Hg3Al2Se6 (R3)

Hg3Al2Se6 was built from Zn3Al2Se6 (R3; itself a constructed crystal) by replacing Zn by Hg.

We optimised the atoms and lattice with plane-wave HSE06 in VASP, keeping the symmetry. For comparison we relaxed it with r2SCAN (VASP) and the machine-learned potential MACE-MPA-0.

Computing times, on virtual CPUs of a shared Intel Xeon server
Method | k-points | One run
HSE06 (VASP) | 2×2×2 | not given
r2SCAN (VASP) | 6×6×6 | not given
r2SCAN+D4 (VASP) | 6×6×6 | not given
TASK (GPAW) | 6×6×6 | 4.9 min on 8 CPUs
PBEsol0 (VASP) | 3×3×3 | not given
G0W0@r2SCAN (VASP) | 3×3×3 | not given
evGW@r2SCAN (VASP) | 2×2×2 | not given
MACE-MPA-0 | n/a | under 1 s on 1 CPU
One run is the wall time to compute the 11-atom cell from scratch, at fixed geometry with those k-points, plus any analysis of its bands, orbitals and charges, which differs between methods. Semilocal runs correct the energies, forces and stresses of HSE06 (VASP) for a coarse k-mesh, and a single run's time leaves them out.

Spin-orbit coupling is left out of the properties listed below, though the crystal holds Hg. The HSE06 k-mesh is coarse, which can put its gap about 0.1 eV off.

Property | Method and value
Band gap (eV) | HSE06 gives 1.48, r2SCAN gives 0.99
Formation energy (eV/atom) | HSE06 gives −0.603, r2SCAN gives −0.572, MACE-MPA-0 gives −0.484
Volume per atom (Å³) | HSE06 gives 28.04, r2SCAN gives 27.92, MACE-MPA-0 gives 28.96
Bulk modulus (GPa) | MACE-MPA-0 gives 28

In HSE06 the gap is direct; the valence edge is mainly Se p; the conduction edge is mainly Hg s, Se s and Se p. evGW@r2SCAN tends to overestimate gaps. The self-consistent evGW@r2SCAN in the program VASP gives a band gap of 1.66 eV. The hybrid PBEsol0 in the program VASP disagrees on the band gap, giving 1.98 eV. PBEsol in the program GPAW disagrees on the band gap, giving 0.60 eV.

At 0 K, MACE-MPA-0 finds no imaginary vibration at the zone centre.

The crystal is trigonal (R3). Its primitive cell in POSCAR format:
Hg3Al2Se6
1.0
3.6502 2.1074 6.6829
-3.6502 2.1074 6.6829
0 -4.2149 6.6829
Al Hg Se
2 3 6
Direct
0.8315 0.8315 0.8315
0.4962 0.4962 0.4962
0.3021 0.7048 0.9926
0.7048 0.9926 0.3021
0.9926 0.3021 0.7048
0.7129 0.7129 0.7129
0.3761 0.3761 0.3761
0.0677 0.0677 0.0677
0.2014 0.57 0.8324
0.57 0.8324 0.2014
0.8324 0.2014 0.57